Relaxed structures: Fm-3m Al(100) on Fm-3m MgO(100)

9 cells of Al(100) on 8 of MgO(100), with [01-1] along [001]; the film is strained by −0.8% and −0.8% in the plane and +1.0% along its normal. The learned potential PET-MAD placed the film on the substrate, for up to three pairs of terminations. DFT then relaxed up to 6 Å on each side of the interface, with the rest of the substrate held and the rest of the film rigid, and the same atoms of each slab alone.

The interface (Al54Mg72O72), relaxed in r2SCAN+rVV10:
198
Lattice="5.9181 5.9181 0 -5.9181 5.9181 0 0 0 43.2" pbc="T T F"
O 1.477 1.479 6.64
O -1.482 4.438 6.64
O 1.477 4.438 6.64
O 4.436 4.438 6.64
O -1.482 7.397 6.64
O 1.477 7.398 6.64
O 4.436 7.397 6.64
O 1.477 10.357 6.64
Mg -0.003 2.959 6.656
Mg 2.956 2.959 6.656
Mg -2.962 5.918 6.656
Mg -0.003 5.918 6.656
Mg 2.956 5.918 6.656
Mg 5.915 5.918 6.656
Mg -0.003 8.877 6.656
Mg 2.956 8.877 6.656
Mg 1.477 1.479 8.745
Mg -1.482 4.439 8.745
Mg 1.477 4.439 8.745
Mg 4.436 4.439 8.745
Mg -1.482 7.397 8.745
Mg 1.477 7.397 8.745
Mg 4.436 7.397 8.745
Mg 1.477 10.357 8.745
O -0.003 2.958 8.763
O 2.956 2.959 8.763
O -2.962 5.918 8.763
O -0.003 5.918 8.763
O 2.956 5.918 8.763
O 5.915 5.918 8.763
O -0.003 8.877 8.763
O 2.956 8.877 8.763
Mg -0.002 2.959 10.839
Mg 2.957 2.959 10.839
Mg -2.961 5.918 10.839
Mg -0.002 5.918 10.839
Mg 2.957 5.918 10.839
Mg 5.916 5.918 10.839
Mg -0.002 8.877 10.839
Mg 2.957 8.877 10.839
O 1.478 1.479 10.857
O -1.481 4.438 10.857
O 1.478 4.438 10.857
O 4.437 4.438 10.857
O -1.481 7.397 10.857
O 1.478 7.397 10.857
O 4.437 7.397 10.857
O 1.478 10.356 10.857
O 0 0 12.939
Mg -1.48 1.48 12.939
Mg 1.48 1.48 12.939
O -2.959 2.959 12.939
O 0 2.959 12.939
O 2.959 2.959 12.939
Mg -4.439 4.439 12.939
Mg -1.48 4.439 12.939
Mg 1.479 4.439 12.939
Mg 4.439 4.439 12.939
O -2.959 5.918 12.939
O 0 5.918 12.939
O 2.959 5.918 12.939
Mg -1.48 7.398 12.939
Mg 1.479 7.398 12.939
O 0 8.877 12.939
Mg 0 0 15.032
O -1.48 1.48 15.032
O 1.48 1.48 15.032
Mg -2.959 2.959 15.032
Mg 0 2.959 15.032
Mg 2.959 2.959 15.032
O -4.439 4.439 15.032
O -1.48 4.439 15.032
O 1.479 4.439 15.032
O 4.439 4.439 15.032
Mg -2.959 5.918 15.032
Mg 0 5.918 15.032
Mg 2.959 5.918 15.032
O -1.48 7.398 15.032
O 1.479 7.398 15.032
Mg 0 8.877 15.032
O 0 0 17.124
Mg -1.48 1.48 17.124
Mg 1.48 1.48 17.124
O -2.959 2.959 17.124
O 0 2.959 17.124
O 2.959 2.959 17.124
Mg -4.439 4.439 17.124
Mg -1.48 4.439 17.124
Mg 1.479 4.439 17.124
Mg 4.439 4.439 17.124
O -2.959 5.918 17.124
O 0 5.918 17.124
O 2.959 5.918 17.124
Mg -1.48 7.398 17.124
Mg 1.479 7.398 17.124
O 0 8.877 17.124
Mg 0.001 0 19.225
O 1.479 1.485 19.216
Mg -2.959 2.961 19.225
Mg 0 2.957 19.225
O -1.472 4.439 19.228
O 1.479 4.445 19.219
O 4.431 4.439 19.228
Mg -2.96 5.918 19.225
Mg 0 5.918 19.222
Mg 2.959 5.918 19.222
O -1.472 7.397 19.228
O 1.479 7.391 19.219
O 4.431 7.397 19.228
Mg -2.959 8.876 19.225
Mg 0 8.879 19.225
O 1.479 10.351 19.216
O 0.015 2.984 21.329
O 2.944 2.984 21.329
Mg -4.439 4.443 21.321
Mg -1.479 4.442 21.331
Mg 1.479 4.435 21.294
Mg 4.438 4.442 21.331
O -2.948 5.918 21.292
O 5.907 5.918 21.292
Mg -4.439 7.394 21.321
Mg -1.479 7.395 21.331
Mg 1.479 7.402 21.294
Mg 4.438 7.395 21.331
O 0.015 8.852 21.329
O 2.944 8.852 21.329
O 0.048 5.918 21.377
O 2.911 5.918 21.377
O 1.479 1.48 23.354
O -4.439 4.438 23.354
O -1.472 4.442 23.376
O 4.431 4.442 23.376
Mg -5.894 5.918 23.44
Mg -2.983 5.918 23.44
O -1.472 7.394 23.376
O 4.431 7.394 23.376
Mg -0.043 2.892 23.453
Mg -2.916 3.026 23.453
Mg -0.099 5.918 23.5
Mg 3.058 5.918 23.5
Mg -2.916 8.81 23.454
Mg -0.043 8.944 23.453
O 1.479 4.422 23.762
O 1.48 7.415 23.763
Al 1.479 4.269 25.658
Al 1.479 7.568 25.659
Al -0.317 2.152 26.524
Al -2.644 3.769 26.524
Al -2.644 8.07 26.525
Al -0.316 9.686 26.524
Al -4.44 5.919 26.576
Al -0.558 5.919 26.609
Al 3.516 5.918 26.609
Al 1.478 2.003 28.546
Al -0.49 3.956 28.513
Al 3.446 3.956 28.513
Al -2.486 5.919 28.515
Al 1.478 5.919 28.455
Al 5.442 5.919 28.515
Al -0.489 7.882 28.513
Al 3.445 7.882 28.512
Al 1.478 9.835 28.545
Al -0.502 1.974 30.45
Al -2.46 3.946 30.45
Al 1.478 3.965 30.428
Al -4.44 5.919 30.444
Al -2.46 7.892 30.45
Al 1.478 7.873 30.428
Al -0.502 9.864 30.45
Al -0.494 5.919 30.457
Al 3.451 5.919 30.457
Al 1.478 1.974 32.446
Al -0.495 3.946 32.446
Al 3.451 3.946 32.446
Al -2.467 5.919 32.446
Al 1.478 5.919 32.446
Al 5.423 5.919 32.446
Al -0.495 7.892 32.446
Al 3.451 7.892 32.446
Al 1.478 9.865 32.446
Al -0.495 1.973 34.473
Al -2.468 3.946 34.473
Al 1.478 3.946 34.473
Al -4.441 5.919 34.473
Al -0.495 5.919 34.473
Al 3.45 5.919 34.473
Al -2.468 7.891 34.473
Al 1.478 7.891 34.473
Al -0.495 9.864 34.473
Al 1.479 1.972 36.514
Al -0.494 3.945 36.514
Al 3.452 3.945 36.514
Al -2.466 5.917 36.514
Al 1.479 5.917 36.514
Al 5.425 5.917 36.514
Al -0.494 7.89 36.514
Al 3.452 7.89 36.514
Al 1.479 9.863 36.514

The strained slab of Fm-3m Al(100) alone (Al54), relaxed in r2SCAN+rVV10:
54
Lattice="5.9181 5.9181 0 -5.9181 5.9181 0 0 0 24" pbc="T T F"
Al -0.496 1.974 7.117
Al -2.469 3.946 7.117
Al 1.476 3.946 7.117
Al -4.442 5.919 7.117
Al -0.496 5.919 7.117
Al 3.449 5.919 7.117
Al -2.469 7.892 7.117
Al 1.476 7.892 7.117
Al -0.496 9.864 7.117
Al 1.476 1.974 9.078
Al -0.496 3.946 9.078
Al 3.449 3.946 9.078
Al -2.469 5.919 9.078
Al 1.476 5.919 9.078
Al 5.422 5.919 9.078
Al -0.496 7.892 9.078
Al 3.449 7.892 9.078
Al 1.476 9.864 9.078
Al -0.496 1.974 10.992
Al -2.469 3.946 10.992
Al 1.476 3.946 10.992
Al -4.442 5.919 10.992
Al -0.496 5.919 10.992
Al 3.449 5.919 10.992
Al -2.469 7.892 10.992
Al 1.476 7.892 10.992
Al -0.496 9.865 10.992
Al 1.476 1.974 13.015
Al -0.497 3.946 13.015
Al 3.449 3.946 13.015
Al -2.47 5.919 13.015
Al 1.476 5.919 13.015
Al 5.421 5.919 13.015
Al -0.497 7.892 13.015
Al 3.449 7.892 13.015
Al 1.476 9.865 13.015
Al -0.497 1.973 15.041
Al -2.47 3.946 15.041
Al 1.476 3.946 15.041
Al -4.443 5.919 15.041
Al -0.497 5.919 15.041
Al 3.448 5.919 15.041
Al -2.47 7.891 15.041
Al 1.476 7.891 15.041
Al -0.497 9.864 15.041
Al 1.477 1.972 17.083
Al -0.496 3.945 17.083
Al 3.45 3.945 17.083
Al -2.468 5.917 17.083
Al 1.477 5.917 17.083
Al 5.423 5.917 17.083
Al -0.496 7.89 17.083
Al 3.45 7.89 17.083
Al 1.477 9.863 17.083
